Relaxed structures from a DFT study of interstitial H in amorphous InGaZnO4 of low density (5.24 g/cm³)

They can include metastable forms and reference structures, such as a clean host or a free molecule. Learned potentials proposed many of the starting structures, and made any amorphous part.

A periodic cell (Ga24HIn24O96Zn24, charge +1), relaxed in HSE06:
169
Lattice="13.1922 0 0 0 13.1922 0 0 0 13.1922" pbc="T T T"
O 3.659 1.832 0.086
O 9.949 6.678 0.313
O 6.112 8.268 0.325
Ga 8.224 0.747 0.434
O 11.517 2.655 0.437
O 12.289 11.713 0.467
In 11.568 0.485 0.609
O 2.685 12.628 0.554
Zn 12.943 3.932 0.803
O 7.216 5.338 0.803
O 0.494 0.821 1.034
Ga 9.916 3.321 1.1
O 12.9 5.913 1.225
O 8.496 2.254 1.435
Zn 7.206 11.21 1.425
O 1.44 9.819 1.527
In 0.98 11.875 1.534
O 5.35 12.121 1.642
Zn 4.349 6.28 1.691
O 3.29 4.608 1.799
O 8.367 12.7 1.791
In 4.076 0.566 1.996
In 10.879 6.485 2.142
O 2.666 7.306 2.064
Zn 5.906 8.652 2.197
Zn 1.043 2.1 2.387
O 10.297 4.488 2.465
In 1.472 5.662 2.482
Ga 7.485 5.836 2.5
O 10.974 0.379 2.635
O 4.263 9.548 2.735
O 0.442 3.853 2.831
O 5.827 6.721 2.835
Ga 2.537 8.988 2.807
O 5.459 1.959 2.938
O 7.167 9.927 2.901
O 2.792 1.842 3.031
Zn 7.34 2.374 2.958
O 8.878 6.939 3.042
Zn 4.082 3.334 3.064
O 0.176 11.933 3.43
Ga 9.275 13.122 3.368
O 7.247 4.283 3.493
O 3.18 12.354 3.462
O 11.878 7.519 3.663
In 4.936 11.252 3.677
Ga 12.3 0.145 3.902
Zn 8.24 8.645 3.914
O 0.4 1.434 4.22
O 8.676 1.452 4.261
O 6.186 12.787 4.343
Zn 10.123 4.607 4.364
O 1.321 6.211 4.482
O 1.763 9.228 4.471
Zn 11.304 9.002 4.645
O 9.214 11.705 4.578
Zn 5.5 6.562 4.701
In 2.271 0.448 4.769
O 4.122 4.3 4.781
Zn 5.464 1.252 4.934
Zn 0.714 10.792 4.935
In 0.073 3.388 4.978
O 11.9 4.947 4.998
Ga 12.766 6.518 4.952
H 4.969 4.515 5.207
Ga 7.328 4.114 5.302
O 6.989 7.917 5.306
O 11.364 0.128 5.42
O 9.573 8.928 5.368
O 4.237 7.753 5.467
O 5.556 10.523 5.597
In 7.357 11.582 5.551
In 2.255 7.627 5.713
O 3.719 1.516 5.771
O 8.933 4.856 5.75
O 12.173 10.23 5.785
O 6.754 2.501 5.885
Zn 10.69 11.577 5.896
Ga 8.278 1.468 6.089
O 6.259 5.401 6.081
Ga 5.576 8.816 6.115
O 1.411 12.23 6.086
Ga 3.397 3.268 6.223
O 1.663 3.757 6.238
Zn 8.082 6.555 6.203
O 0.058 7.44 6.524
O 12.431 2.737 6.819
O 7.703 13.138 6.872
In 11.395 1.096 7.23
Ga 9.3 9.051 7.173
O 9.501 2.197 7.309
O 7.99 10.386 7.412
Zn 12.459 9.143 7.525
O 4.362 3.79 7.642
O 8.819 7.371 7.747
O 2.538 7.165 7.798
O 10.478 12.433 7.777
Zn 0.628 3.431 7.91
Zn 5.999 4.758 7.935
Ga 1.21 12.177 7.875
O 5.596 8.63 7.952
Ga 0.815 6.684 8.141
O 10.672 9.619 8.253
Zn 8.538 12.323 8.339
O 13.093 0.208 8.539
O 0.329 10.634 8.544
Ga 9.198 3.385 8.709
O 7.767 4.556 8.697
Ga 6.839 9.729 8.757
O 2.73 12.536 8.796
O 0.207 5.166 8.884
In 4.167 7.661 9.146
O 13.071 7.897 9.178
In 11.676 11.56 9.208
O 1.835 2.799 9.271
O 4.989 5.692 9.447
O 10.308 4.775 9.473
In 8.785 6.323 9.523
O 6.046 11.158 9.527
In 3.756 3.819 9.593
O 3.079 9.453 9.636
Zn 2.708 1.041 9.718
In 4.03 11.306 9.77
Zn 11.888 6.208 9.901
O 7.952 8.924 9.942
O 4.394 1.883 9.996
O 9.577 2.263 10.185
In 1.076 9.251 10.182
Zn 9.881 9.307 10.155
O 8.559 12.505 10.211
Ga 13.018 0.945 10.296
O 12.491 2.667 10.472
O 10.403 7.345 10.586
O 11.503 13.146 10.658
Ga 9.734 0.546 10.845
In 0.843 4.024 10.846
O 11.453 10.292 10.785
O 5.332 7.952 10.937
O 2.697 4.827 11.073
O 1.383 0.683 11.226
In 10.872 3.658 11.24
Zn 6.837 12.174 11.164
In 5.734 5.71 11.445
O 7.739 6.272 11.35
O 4.586 12.529 11.377
O 12.451 5.267 11.602
In 5.211 1.624 11.812
O 5.189 3.768 11.918
O 1.446 7.815 11.932
In 7.261 9.01 11.949
O 0.864 10.458 11.878
O 9.236 9.346 12.308
O 6.917 0.677 12.369
Ga 10.421 8.012 12.371
Ga 12.241 10.385 12.419
O 9.472 4.08 12.649
Ga 4.529 8.065 12.591
O 9.802 0.58 12.688
Zn 13.151 6.845 12.696
O 6.612 10.893 12.677
O 3.564 9.588 12.792
Ga 1.893 1.143 12.935
O 1.317 3.197 12.931
In 3.339 4.074 12.944
Ga 8.552 5.631 12.875
O 4.274 6.27 12.926
O 12.042 8.587 12.986
Ga 1.756 9.256 13.008
In 4.468 11.433 13.117

A periodic cell (Ga24HIn24O96Zn24, charge -1), relaxed in r2SCAN:
169
Lattice="13.1922 0 0 0 13.1922 0 0 0 13.1922" pbc="T T T"
Ga 8.209 0.719 0.406
O 6.186 8.265 0.435
O 11.503 2.644 0.478
O 9.897 6.849 0.469
O 12.323 11.722 0.519
O 2.751 12.649 0.471
In 11.598 0.491 0.594
Zn 12.92 3.955 0.709
O 0.534 0.796 0.996
O 7.316 5.247 1.026
Ga 9.889 3.332 1.076
O 12.909 5.909 1.207
O 8.467 2.246 1.386
Zn 7.195 11.127 1.426
O 1.494 9.8 1.512
In 1.09 11.883 1.549
Zn 4.499 6.224 1.639
O 5.356 12.07 1.64
O 3.352 4.601 1.703
O 8.312 12.662 1.753
In 4.111 0.569 1.899
O 2.755 7.28 1.974
In 10.925 6.432 2.211
Zn 1.031 2.138 2.288
Zn 5.962 8.578 2.341
In 1.546 5.642 2.428
O 10.257 4.452 2.492
O 10.94 0.363 2.606
Ga 7.51 5.822 2.712
O 4.298 9.515 2.71
O 0.467 3.873 2.795
Ga 2.578 8.938 2.766
O 2.789 1.832 2.913
O 5.471 1.942 2.862
Zn 7.342 2.425 2.944
O 7.259 9.882 2.92
Zn 4.081 3.324 3.023
O 5.824 6.678 2.975
O 8.954 6.872 3.263
O 3.049 12.333 3.348
Ga 9.237 13.097 3.309
O 0.138 11.871 3.386
O 11.966 7.563 3.622
O 7.239 4.248 3.653
In 4.812 11.243 3.683
Ga 12.287 0.104 3.846
Zn 8.37 8.676 3.981
O 0.368 1.432 4.116
O 8.612 1.412 4.19
Zn 9.995 4.6 4.397
O 1.343 6.259 4.416
O 1.832 9.265 4.437
O 6.055 12.749 4.378
O 9.142 11.73 4.55
O 4.115 4.366 4.605
Zn 11.473 9.028 4.628
In 2.261 0.523 4.69
Zn 5.063 6.003 4.685
Zn 5.422 1.277 4.883
In 0.047 3.398 4.903
O 11.845 4.966 4.887
Ga 12.783 6.498 4.915
Zn 0.771 10.824 4.904
O 11.403 0.009 5.385
O 4.27 7.589 5.415
O 9.746 9.19 5.359
Ga 7.207 4.076 5.484
O 7.255 8.066 5.463
O 5.477 10.385 5.548
In 7.279 11.461 5.504
O 3.683 1.632 5.686
In 2.261 7.665 5.693
O 12.284 10.247 5.81
Zn 10.638 11.477 5.834
O 6.701 2.399 5.907
O 8.89 4.741 5.865
Ga 8.218 1.321 6.007
Ga 5.629 8.639 6.028
O 1.454 12.279 6.031
Ga 3.433 3.447 6.052
O 1.645 3.841 6.158
O 6.331 5.553 6.169
Zn 8.138 6.519 6.229
O 0.019 7.419 6.489
O 12.457 2.703 6.741
O 7.599 13.021 6.846
Ga 9.331 9.05 7.148
In 11.404 1.047 7.16
O 9.49 1.935 7.206
O 7.984 10.343 7.415
Zn 12.454 9.122 7.497
O 4.278 3.938 7.576
O 9.044 7.338 7.696
O 10.466 12.364 7.72
Zn 0.643 3.446 7.822
O 2.46 7.303 7.765
Ga 1.211 12.189 7.815
Zn 5.572 5.343 7.875
O 5.565 8.554 7.919
Ga 0.78 6.681 8.118
O 10.687 9.639 8.286
Zn 8.543 12.246 8.28
O 13.078 0.205 8.51
O 0.353 10.639 8.472
Ga 8.719 2.885 8.661
Ga 6.834 9.63 8.731
O 2.74 12.563 8.723
O 0.212 5.144 8.857
H 7.489 4.46 9.149
O 13.012 7.885 9.147
In 11.691 11.536 9.148
O 1.769 2.782 9.23
In 4.013 7.865 9.198
O 7.082 5.375 9.26
O 4.525 5.88 9.443
In 3.691 3.81 9.545
O 6.058 11.061 9.538
Zn 2.644 1.053 9.646
O 10.238 5.038 9.572
In 8.826 6.615 9.654
O 2.96 9.582 9.689
In 4.038 11.365 9.743
O 4.358 1.845 9.864
Zn 11.833 6.242 9.915
O 8.024 8.829 9.886
O 9.666 2.09 10.14
In 0.899 9.327 10.206
Zn 9.975 9.395 10.205
O 8.631 12.352 10.181
Ga 12.99 0.942 10.279
O 12.427 2.647 10.515
O 10.493 7.504 10.731
O 11.754 10.197 10.739
O 11.564 13.03 10.702
In 0.774 4.015 10.827
Ga 9.784 0.411 10.861
O 5.399 8.037 10.928
In 10.729 3.708 11.085
O 2.627 4.788 11.07
Zn 6.899 12.092 11.144
O 1.381 0.675 11.182
In 5.822 5.756 11.163
O 4.652 12.545 11.35
O 5.22 3.792 11.648
O 12.44 5.279 11.627
O 7.761 6.589 11.612
In 5.244 1.605 11.664
O 1.395 7.829 11.879
In 7.334 8.914 11.963
O 0.975 10.521 11.952
O 9.305 9.517 12.243
O 6.958 0.656 12.275
Ga 10.45 8.137 12.497
Ga 12.344 10.425 12.466
Ga 4.653 8.026 12.633
O 9.806 0.494 12.696
O 9.486 4.196 12.66
Zn 13.123 6.857 12.676
O 6.639 10.838 12.66
O 3.63 9.522 12.798
Ga 1.91 1.185 12.88
O 1.321 3.158 12.937
In 3.415 4.087 12.858
O 4.428 6.212 12.86
Ga 8.54 5.731 13.034
Ga 1.82 9.219 12.991
O 12.096 8.652 13.095
In 4.51 11.392 13.077
O 3.717 1.863 13.165

A periodic cell (Ga24HIn24O96Zn24, charge -1), relaxed in HSE06:
169
Lattice="13.1922 0 0 0 13.1922 0 0 0 13.1922" pbc="T T T"
Ga 8.218 0.726 0.397
O 9.923 6.829 0.447
O 6.152 8.272 0.41
O 12.33 11.732 0.496
O 2.743 12.645 0.488
In 11.591 0.491 0.618
O 11.515 2.623 0.564
Zn 12.924 3.947 0.735
O 0.532 0.796 0.997
O 7.355 5.235 1.01
Ga 9.897 3.336 1.078
O 12.916 5.906 1.22
O 8.471 2.252 1.372
Zn 7.2 11.129 1.406
O 1.5 9.814 1.498
In 1.068 11.886 1.524
Zn 4.469 6.233 1.625
O 5.348 12.069 1.628
O 3.336 4.603 1.698
O 8.322 12.664 1.738
In 4.105 0.554 1.915
O 2.735 7.28 1.995
In 10.908 6.431 2.204
Zn 1.037 2.125 2.305
Zn 5.95 8.574 2.322
In 1.539 5.641 2.44
O 10.258 4.461 2.494
O 10.95 0.313 2.62
Ga 7.51 5.818 2.691
O 4.293 9.515 2.724
O 0.484 3.867 2.814
Ga 2.574 8.946 2.761
O 2.793 1.817 2.918
O 5.467 1.931 2.857
Zn 7.339 2.425 2.928
O 7.258 9.867 2.887
Zn 4.074 3.319 3.018
O 5.82 6.665 2.95
O 8.944 6.885 3.219
Ga 9.234 13.075 3.306
O 0.178 11.882 3.38
O 3.102 12.344 3.386
O 7.239 4.25 3.638
O 11.939 7.523 3.64
In 4.842 11.236 3.676
Ga 12.305 0.091 3.853
Zn 8.356 8.668 3.971
O 0.381 1.418 4.131
O 8.617 1.396 4.174
Zn 10.035 4.582 4.41
O 1.341 6.262 4.423
O 1.833 9.252 4.436
O 6.072 12.737 4.38
O 4.118 4.362 4.602
Zn 11.455 9.007 4.629
O 9.136 11.729 4.567
In 2.273 0.508 4.7
Zn 5.079 6.001 4.682
Zn 5.425 1.266 4.876
In 0.068 3.377 4.914
O 11.874 4.935 4.916
Ga 12.785 6.479 4.926
Zn 0.78 10.822 4.91
O 4.273 7.579 5.428
O 7.238 8.038 5.442
O 9.733 9.172 5.364
O 11.432 13.185 5.393
Ga 7.218 4.074 5.463
O 5.502 10.377 5.535
In 7.279 11.475 5.525
O 3.685 1.625 5.68
In 2.27 7.659 5.682
O 8.892 4.747 5.843
O 12.285 10.233 5.792
Zn 10.646 11.474 5.841
O 6.72 2.397 5.881
Ga 8.224 1.313 5.987
Ga 3.439 3.438 6.041
Ga 5.633 8.636 6.021
O 1.468 12.273 6.045
O 1.654 3.824 6.159
O 6.333 5.526 6.175
Zn 8.127 6.512 6.243
O 0.008 7.413 6.492
O 12.469 2.681 6.74
O 7.602 13.029 6.851
In 11.407 1.041 7.149
O 9.496 1.913 7.186
Ga 9.327 9.05 7.151
O 7.986 10.345 7.418
Zn 12.45 9.137 7.502
O 4.266 3.917 7.577
O 8.996 7.355 7.718
O 10.484 12.366 7.728
Zn 0.638 3.458 7.824
O 2.454 7.32 7.753
Ga 1.218 12.202 7.827
Zn 5.596 5.281 7.888
O 5.57 8.567 7.911
Ga 0.776 6.694 8.109
O 10.683 9.644 8.275
Zn 8.558 12.254 8.28
O 13.087 0.215 8.513
O 0.356 10.652 8.493
Ga 8.661 2.823 8.639
Ga 6.831 9.643 8.729
O 2.745 12.564 8.738
O 0.237 5.157 8.854
O 1.747 2.774 9.244
H 7.487 4.459 9.184
In 4.034 7.847 9.169
O 13.032 7.903 9.152
In 11.704 11.551 9.156
O 7.086 5.364 9.28
O 4.526 5.863 9.444
In 3.645 3.813 9.52
O 6.05 11.076 9.515
O 10.25 5.096 9.571
Zn 2.66 1.051 9.679
In 8.813 6.63 9.666
O 2.991 9.568 9.673
In 4.044 11.362 9.736
O 4.351 1.891 9.912
Zn 11.835 6.286 9.935
O 8.004 8.853 9.905
O 9.663 2.09 10.126
In 0.952 9.316 10.188
Zn 9.941 9.418 10.212
O 8.624 12.382 10.182
Ga 12.995 0.969 10.275
O 12.423 2.666 10.547
O 10.468 7.536 10.733
O 11.568 13.059 10.679
In 0.766 4.032 10.837
O 11.667 10.252 10.753
Ga 9.793 0.421 10.862
O 5.386 8.024 10.911
In 10.706 3.723 11.021
O 2.634 4.753 11.076
Zn 6.885 12.107 11.136
O 1.372 0.69 11.193
In 5.802 5.749 11.179
O 4.639 12.541 11.34
O 12.458 5.312 11.61
O 7.749 6.572 11.609
In 5.254 1.645 11.694
O 5.25 3.805 11.743
O 1.399 7.845 11.885
O 0.949 10.513 11.912
In 7.315 8.914 11.971
O 6.949 0.669 12.283
O 9.263 9.505 12.291
Ga 12.327 10.432 12.446
Ga 10.434 8.152 12.501
O 9.534 4.191 12.648
Ga 4.628 8.039 12.604
O 6.622 10.841 12.642
O 9.819 0.503 12.696
Zn 13.126 6.87 12.692
O 4.399 6.233 12.848
O 3.622 9.545 12.78
Ga 1.905 1.193 12.888
O 1.321 3.163 12.946
In 3.412 4.075 12.867
Ga 8.564 5.716 13.01
Ga 1.815 9.245 12.977
O 12.084 8.667 13.079
In 4.508 11.408 13.067
O 3.71 1.854 13.171

A periodic cell (Ga24HIn24O96Zn24, charge -1), relaxed in r2SCAN:
169
Lattice="13.1922 0 0 0 13.1922 0 0 0 13.1922" pbc="T T T"
O 3.636 1.786 0.071
O 11.497 2.691 0.344
O 9.907 6.765 0.38
O 6.154 8.241 0.428
Ga 8.209 0.732 0.452
O 12.28 11.716 0.46
O 2.684 12.587 0.531
In 11.563 0.497 0.57
Zn 12.958 3.956 0.721
O 7.233 5.346 0.944
O 0.483 0.808 1.018
Ga 9.896 3.338 1.081
O 12.91 5.926 1.2
O 8.498 2.246 1.452
O 1.416 9.778 1.523
Zn 7.214 11.145 1.461
In 0.994 11.856 1.548
O 3.287 4.605 1.703
Zn 4.445 6.233 1.674
O 5.359 12.108 1.689
O 8.332 12.688 1.806
In 4.064 0.562 1.964
O 2.728 7.295 2.011
In 10.93 6.475 2.162
Zn 1.022 2.118 2.335
Zn 5.921 8.595 2.327
O 10.314 4.471 2.454
In 1.526 5.645 2.462
O 10.937 0.434 2.604
Ga 7.463 5.872 2.645
O 4.267 9.582 2.667
O 0.405 3.863 2.758
Ga 2.559 8.962 2.774
O 5.458 1.96 2.893
O 7.239 9.871 2.925
O 2.771 1.858 2.974
Zn 7.327 2.42 2.972
Zn 4.085 3.348 2.999
O 5.791 6.696 2.994
O 8.949 6.875 3.186
O 0.071 11.866 3.396
O 3.061 12.367 3.447
Ga 9.241 13.177 3.367
O 7.246 4.281 3.582
O 11.954 7.6 3.608
In 4.829 11.266 3.717
Ga 12.262 0.126 3.867
Zn 8.348 8.653 3.982
O 0.347 1.435 4.152
O 8.619 1.485 4.282
Zn 9.957 4.698 4.321
O 1.33 6.288 4.434
O 6.05 12.807 4.421
O 4.045 4.459 4.525
O 1.823 9.288 4.452
Zn 11.472 9.084 4.606
O 9.155 11.766 4.558
In 2.269 0.578 4.768
Zn 5.074 6.032 4.785
Zn 5.418 1.33 4.929
In 13.101 3.397 4.882
O 11.807 5.03 4.876
Ga 12.773 6.546 4.917
Zn 0.778 10.854 4.916
O 9.735 9.199 5.322
O 11.334 0.099 5.392
Ga 7.209 4.141 5.405
O 4.284 7.68 5.355
O 7.269 8.021 5.481
O 5.543 10.418 5.543
In 7.305 11.558 5.534
O 3.689 1.721 5.73
In 2.289 7.68 5.7
O 8.902 4.753 5.815
O 12.269 10.293 5.813
Zn 10.64 11.527 5.851
O 6.678 2.498 5.955
Ga 3.352 3.555 5.973
Ga 5.663 8.669 6.021
Ga 8.224 1.487 6.123
O 1.539 3.798 6.056
O 1.437 12.302 6.062
O 6.303 5.497 6.258
Zn 8.072 6.474 6.357
O 0.037 7.451 6.502
O 12.37 2.754 6.781
O 7.661 13.126 6.87
Ga 9.328 9.063 7.107
In 11.346 1.093 7.202
O 9.458 2.193 7.353
O 8.01 10.394 7.411
O 4.008 4.289 7.463
Zn 12.457 9.128 7.5
O 9.111 7.348 7.691
O 10.431 12.429 7.736
Zn 0.681 3.407 7.78
O 2.512 7.295 7.775
Ga 1.204 12.155 7.848
O 5.587 8.627 7.893
Zn 5.956 4.688 8.035
Ga 0.83 6.68 8.105
O 10.689 9.663 8.243
Zn 8.504 12.294 8.328
O 13.066 0.176 8.514
O 0.336 10.611 8.513
O 7.898 4.743 8.64
Ga 9.239 3.478 8.705
Ga 6.855 9.668 8.722
O 0.261 5.134 8.831
O 2.724 12.476 8.788
O 1.806 2.717 9.17
H 5.81 3.444 9.191
In 4.176 7.718 9.162
O 13.044 7.859 9.163
In 11.65 11.549 9.158
In 3.842 3.688 9.415
O 10.388 4.814 9.519
O 4.987 5.84 9.469
O 6.089 11.093 9.547
In 8.813 6.438 9.554
Zn 2.58 0.969 9.708
O 3.059 9.461 9.665
In 4.056 11.284 9.797
Zn 11.908 6.187 9.882
O 8.004 8.789 9.853
O 4.252 1.736 10.056
Zn 9.923 9.299 10.128
O 9.553 2.313 10.199
In 1.032 9.254 10.166
O 8.54 12.496 10.203
Ga 12.962 0.936 10.266
O 12.481 2.666 10.436
O 10.46 7.36 10.632
O 11.445 13.139 10.626
In 0.888 3.998 10.742
O 11.549 10.251 10.749
Ga 9.685 0.58 10.822
O 2.802 4.687 10.968
O 5.4 8.115 10.975
O 1.3 0.604 11.227
Zn 6.852 12.111 11.197
In 10.886 3.666 11.284
In 5.739 5.613 11.389
O 7.72 6.351 11.427
O 4.641 12.465 11.417
O 12.513 5.25 11.594
In 5.218 1.581 11.803
O 1.433 7.792 11.896
In 7.257 8.928 11.924
O 0.904 10.458 11.894
O 5.302 3.698 12.068
O 9.243 9.39 12.217
O 6.931 0.634 12.367
Ga 10.428 8.05 12.396
Ga 12.277 10.394 12.412
Ga 4.602 8.045 12.637
O 9.778 0.586 12.674
O 9.442 4.152 12.663
Zn 13.146 6.84 12.669
O 6.645 10.841 12.717
O 3.573 9.534 12.832
Ga 1.872 1.12 12.904
O 1.306 3.162 12.869
In 3.359 4.022 12.885
O 4.321 6.242 12.889
Ga 8.511 5.693 12.962
O 12.057 8.605 13.013
Ga 1.768 9.213 13.003
In 4.495 11.364 13.165

A periodic cell (Ga24HIn24O96Zn24, charge -1), relaxed in HSE06:
169
Lattice="13.1922 0 0 0 13.1922 0 0 0 13.1922" pbc="T T T"
In 4.497 11.227 0.009
O 3.465 1.556 0.106
O 9.832 6.78 0.341
O 6.188 8.245 0.323
Ga 8.219 0.762 0.415
O 11.49 2.67 0.495
O 12.192 11.691 0.455
In 11.562 0.517 0.591
O 2.595 12.242 0.577
Zn 12.851 4.014 0.853
O 7.282 5.281 0.939
O 0.52 0.729 0.952
Ga 9.874 3.371 1.082
O 12.826 5.983 1.268
O 8.473 2.277 1.41
Zn 7.237 11.207 1.435
Zn 4.47 6.212 1.532
O 1.337 9.649 1.525
In 0.841 11.687 1.561
O 5.353 12.126 1.645
O 3.315 4.616 1.755
O 8.372 12.725 1.774
In 4.1 0.548 2.037
O 2.749 7.266 1.987
Zn 1.072 2.091 2.239
In 10.819 6.524 2.154
Zn 5.906 8.605 2.213
In 1.523 5.653 2.428
O 10.267 4.514 2.466
O 10.973 0.394 2.616
Ga 7.466 5.892 2.609
O 4.257 9.608 2.602
Ga 2.575 8.931 2.745
O 0.487 3.841 2.791
O 5.471 1.963 2.91
Zn 7.329 2.479 2.941
O 5.782 6.716 2.9
O 7.172 9.914 2.875
O 2.79 1.852 2.979
Zn 4.093 3.357 3.052
O 8.885 6.992 3.11
O 0.084 11.849 3.435
Ga 9.255 13.189 3.354
O 3.176 12.383 3.496
O 7.222 4.327 3.577
O 11.858 7.529 3.672
In 4.915 11.242 3.678
Ga 12.298 0.137 3.88
Zn 8.303 8.738 3.955
O 0.409 1.419 4.128
O 8.675 1.525 4.244
Zn 10.082 4.568 4.377
O 1.327 6.273 4.41
O 1.843 9.262 4.428
O 6.126 12.804 4.369
O 4.154 4.417 4.62
Zn 11.425 9.04 4.645
O 9.155 11.796 4.558
Zn 5.088 6.077 4.688
In 2.3 0.543 4.771
Zn 5.47 1.305 4.929
In 0.114 3.381 4.912
O 11.904 4.917 4.935
Ga 12.769 6.493 4.912
Zn 0.795 10.818 4.947
O 4.285 7.695 5.339
O 9.694 9.244 5.342
O 11.368 0.099 5.396
Ga 7.2 4.18 5.395
O 7.261 8.099 5.472
O 5.563 10.454 5.52
In 7.318 11.6 5.559
O 3.728 1.66 5.729
In 2.289 7.66 5.669
O 8.908 4.788 5.77
O 12.268 10.266 5.802
Zn 10.651 11.532 5.844
O 6.729 2.517 5.917
Ga 3.492 3.485 6.05
Ga 5.644 8.71 6.01
Ga 8.276 1.522 6.075
O 1.449 12.287 6.071
O 1.694 3.819 6.165
O 6.326 5.585 6.188
Zn 8.114 6.535 6.239
O 0.018 7.421 6.483
O 12.508 2.701 6.767
O 7.699 13.183 6.852
Ga 9.265 9.086 7.121
In 11.398 1.105 7.18
O 9.521 2.233 7.294
O 7.982 10.445 7.427
Zn 12.43 9.141 7.497
O 4.349 3.954 7.568
O 2.51 7.275 7.729
O 9.034 7.364 7.694
O 10.464 12.463 7.734
Zn 0.721 3.425 7.844
O 5.532 8.749 7.872
Ga 1.221 12.16 7.859
Zn 5.945 4.997 8.025
Ga 0.824 6.694 8.083
O 10.654 9.684 8.22
Zn 8.53 12.34 8.312
O 13.097 0.205 8.512
O 0.309 10.639 8.518
O 7.812 4.68 8.621
Ga 9.214 3.482 8.652
Ga 6.802 9.75 8.742
O 2.755 12.456 8.776
O 0.31 5.152 8.858
O 13.018 7.876 9.121
O 1.823 2.7 9.244
In 4.155 7.824 9.152
In 11.656 11.581 9.159
O 10.333 4.846 9.434
In 3.822 3.607 9.472
O 4.972 5.989 9.454
In 8.725 6.418 9.528
O 6.068 11.214 9.54
O 2.958 9.491 9.64
Zn 2.651 0.942 9.701
Zn 11.864 6.252 9.836
O 7.974 8.846 9.824
In 4.036 11.253 9.847
H 5.81 3.817 10.043
O 4.352 1.688 10.065
O 9.582 2.337 10.149
Zn 9.906 9.31 10.089
In 0.954 9.268 10.181
O 8.581 12.535 10.188
Ga 12.992 0.977 10.252
O 12.523 2.697 10.52
O 10.367 7.365 10.597
O 11.475 13.175 10.605
O 11.561 10.252 10.716
Ga 9.722 0.615 10.807
In 0.892 4.087 10.838
O 5.357 8.514 10.857
O 2.885 4.583 11.025
O 1.325 0.538 11.181
In 10.879 3.737 11.196
Zn 6.887 12.148 11.179
In 5.697 5.201 11.339
O 7.61 6.207 11.351
O 12.428 5.331 11.52
O 4.469 12.42 11.509
In 5.139 1.496 11.906
O 1.341 7.775 11.868
In 7.244 9.026 11.867
O 0.866 10.427 11.933
O 9.23 9.433 12.17
O 6.928 0.625 12.342
Ga 10.359 8.053 12.362
Ga 12.227 10.368 12.404
O 5.226 3.497 12.525
Ga 4.674 7.999 12.474
O 9.504 4.176 12.639
O 9.8 0.628 12.655
O 4.424 6.218 12.744
Zn 13.065 6.836 12.7
O 6.648 10.891 12.705
Ga 1.945 0.557 12.88
O 1.187 3.556 12.945
Ga 8.47 5.679 12.892
O 3.566 9.409 12.88
In 3.244 3.872 12.998
O 11.976 8.6 13
Ga 1.761 9.152 12.995
